Relaxed crystal structures

BaTe2 (P63/mmc), relaxed in HSE06+D3:
{"group": "P6_3/mmc", "cell": {"a": 5.376, "c": 11.019}, "sites": [["Ba", "2c", "1/3", "2/3", 0.25], ["Te", "4f", "1/3", "2/3", 0.6235]]}

SrTe2 (P63/mmc), relaxed in HSE06+D3:
{"group": "P6_3/mmc", "cell": {"a": 5.05, "c": 11.162}, "sites": [["Sr", "2c", "1/3", "2/3", 0.25], ["Te", "4f", "1/3", "2/3", 0.6235]]}

TiBr2 (P63/mmc), relaxed in optB86b-vdW:
{"group": "P6_3/mmc", "cell": {"a": 3.431, "c": 13.293}, "sites": [["Ti", "2c", "1/3", "2/3", 0.25], ["Br", "4f", "1/3", "2/3", 0.6227]]}
